Relaxed structures: Pm-3m TbMg(110) on F-43m CdTe(110)

3 cells of TbMg(110) on 2 of CdTe(110), with [1-11] along [001]; the film is strained by −0.5% and −0.5% in the plane and +0.3% along its normal. The learned potential PET-MAD placed the film on the substrate, for up to three pairs of terminations. DFT then relaxed up to 6 Å on each side of the interface, with the rest of the substrate held and the rest of the film rigid, and the same atoms of each slab alone.

The interface (20 Cd, 15 Mg, 15 Tb and 20 Te atoms), relaxed in r2SCAN+rVV10:
70
Lattice="0 6.5269 0 -9.2304 0 0 0 0 48" pbc="T T F"
Te -4.618 5.041 6.906
Te -0.002 5.041 6.906
Cd -6.927 3.733 7.713
Cd -2.311 3.733 7.713
Cd -4.616 6.459 9.326
Cd -0.001 6.459 9.326
Te -6.926 1.579 9.454
Te -2.31 1.579 9.454
Cd -6.923 3.264 11.717
Cd -2.308 3.264 11.717
Te -4.615 4.895 11.717
Te 0 4.895 11.717
Cd -4.615 0 14.024
Cd 0 0 14.024
Te -6.923 1.632 14.024
Te -2.308 1.632 14.024
Cd -6.923 3.264 16.332
Cd -2.308 3.264 16.332
Te -4.615 4.895 16.332
Te 0 4.895 16.332
Cd -4.615 0 18.64
Cd 0 0 18.64
Te -6.923 1.632 18.64
Te -2.308 1.632 18.64
Cd -6.923 3.264 20.947
Cd -2.308 3.264 20.947
Te -4.615 4.895 20.947
Te 0 4.895 20.947
Cd -4.615 0 23.255
Cd 0 0 23.255
Te -6.923 1.632 23.255
Te -2.308 1.632 23.255
Cd -2.154 3.477 25.33
Te -4.673 4.736 25.404
Cd -7.031 3.123 25.689
Te -9.127 5.095 25.689
Te -6.877 1.355 28.002
Te -1.874 2.533 28.068
Cd -4.417 5.477 28.075
Cd -1.325 5.958 28.148
Mg -5.936 3.233 30.095
Mg -2.929 0.94 30.23
Tb -8.985 1.917 30.243
Tb -2.825 4.232 30.418
Mg -8.894 5.169 30.459
Tb -5.931 6.463 30.522
Tb -4.354 2.019 32.95
Mg -7.511 0.905 33.039
Mg -1.238 3.111 32.98
Tb -7.402 4.116 32.952
Tb -1.313 6.399 33.011
Mg -4.356 5.279 33.079
Mg -2.828 0.922 35.661
Tb -8.982 2.01 35.661
Mg -5.905 3.098 35.661
Tb -2.828 4.186 35.661
Mg -8.982 5.274 35.661
Tb -5.905 6.361 35.661
Mg -7.444 0.924 38.297
Mg -1.29 3.1 38.297
Mg -4.367 5.275 38.297
Tb -4.37 2.01 38.39
Tb -7.447 4.186 38.39
Tb -1.293 6.361 38.39
Tb -8.987 2.009 40.909
Tb -2.833 4.185 40.909
Tb -5.91 6.36 40.909
Mg -2.833 0.923 41.072
Mg -5.91 3.099 41.072
Mg -8.986 5.274 41.072

The strained slab of Pm-3m TbMg(110) alone (15 Mg and 15 Tb atoms), relaxed in r2SCAN+rVV10:
30
Lattice="0 6.5269 0 -9.2304 0 0 0 0 24" pbc="T T F"
Mg -2.858 0.904 6.569
Mg -5.935 3.08 6.569
Mg -9.011 5.255 6.569
Tb -9.011 1.992 6.827
Tb -2.857 4.167 6.827
Tb -5.934 6.343 6.827
Tb -4.396 1.993 9.249
Tb -7.472 4.169 9.249
Tb -1.319 6.344 9.249
Mg -7.472 0.905 9.398
Mg -1.319 3.081 9.398
Mg -4.395 5.256 9.398
Mg -2.856 0.905 12.002
Tb -9.01 1.993 12.002
Mg -5.933 3.08 12.002
Tb -2.856 4.168 12.002
Mg -9.01 5.256 12.002
Tb -5.933 6.344 12.002
Mg -7.471 0.907 14.639
Mg -1.318 3.082 14.639
Mg -4.395 5.258 14.639
Tb -4.398 1.993 14.731
Tb -7.474 4.168 14.731
Tb -1.321 6.344 14.731
Tb -9.015 1.992 17.25
Tb -2.861 4.167 17.25
Tb -5.938 6.343 17.25
Mg -2.861 0.906 17.414
Mg -5.937 3.081 17.414
Mg -9.014 5.257 17.414
